Relaxed point defects in Y3AsS3 (I4132)

Each is one defect in a periodic cell, named by the atoms that it adds and removes. Nearby atoms may have rearranged, and its site needn't be the most stable one. Unless it was free, the lattice is the bulk crystal's, which may come from another functional.

One S vacancy (As12S35Y36, net moment 0.8 μB), relaxed in r2SCAN:
83
Lattice="0 0 -11.3114 0 11.3114 0 16.9671 -16.9671 16.9671" pbc="T T T"
Y 1.506 4.316 -9.788
S 1.34 7.05 -9.817
As 1.414 -1.412 -7.071
S 4.138 1.331 -7.066
S 1.331 4.24 -7.141
Y 1.49 7.016 -7.062
S 4.24 -4.141 -6.972
Y 1.407 1.474 -6.995
Y 4.23 1.492 -4.307
S 1.414 7.152 -4.324
As 7.069 -4.235 -4.236
As 4.236 -1.406 -4.237
S 1.487 1.334 -4.222
Y 4.174 7.009 -4.239
Y 1.338 9.89 -4.188
S 6.964 1.422 -4.143
S 4.315 4.252 -4.12
S 4.327 -4.25 -1.496
S 6.968 -1.404 -1.503
Y 1.322 1.305 -1.488
As 7.088 -7.064 -1.408
S 9.803 -4.336 -1.41
S 1.497 -1.343 -1.412
Y 7.143 1.341 -1.412
As 4.209 1.439 -1.412
Y 4.309 4.324 -1.405
S 9.894 -9.803 -1.325
Y 7.08 -4.147 -1.334
Y 4.244 -1.484 -1.339
Y 9.897 -4.173 1.346
S 7.066 1.511 1.32
S 4.234 4.165 1.309
As 9.898 -7.072 1.414
S 7.163 -4.335 1.418
S 4.15 -1.311 1.414
Y 9.826 1.338 1.41
As 1.414 1.434 1.394
Y 1.421 9.823 1.354
S 12.632 -4.245 1.508
S 9.991 -1.417 1.508
Y 4.312 1.42 1.487
Y 7.011 4.242 1.507
S 10 -9.899 4.146
S 12.636 -7.076 4.146
S 15.48 -10.02 4.231
S 7.159 -6.974 4.248
Y 12.784 -4.334 4.241
Y 6.994 -4.235 4.172
As 9.897 -4.242 4.245
Y 4.318 -1.404 4.172
As 12.706 -1.42 4.236
Y 9.808 -1.338 4.242
S 15.561 -15.448 4.319
Y 12.727 -9.816 4.309
Y 9.897 -7.145 4.318
S 7.067 -1.501 4.338
As 15.585 -12.727 7.044
Y 15.564 -9.832 6.991
S 12.729 -4.148 6.973
S 9.901 -1.503 6.975
Y 7.068 4.174 6.989
S 12.831 -9.996 7.062
S 9.795 -6.974 7.071
Y 15.483 -4.315 7.063
Y 9.969 -4.237 7.145
Y 12.652 -1.416 7.142
Y 7.141 -1.333 7.071
S 15.657 -7.073 7.152
S 15.645 -15.554 9.795
Y 12.654 -9.898 9.816
Y 9.987 -7.069 9.822
S 12.827 -12.636 9.887
As 15.559 -9.902 9.889
Y 15.477 -7 9.888
Y 15.551 -12.801 9.967
S 12.728 -7.166 9.985
S 15.555 -7.167 12.625
Y 12.715 -1.494 12.631
S 15.468 -12.644 12.734
As 12.726 -9.903 12.719
Y 12.801 -7 12.719
Y 15.621 -9.9 12.786
Y 15.486 -12.734 15.471
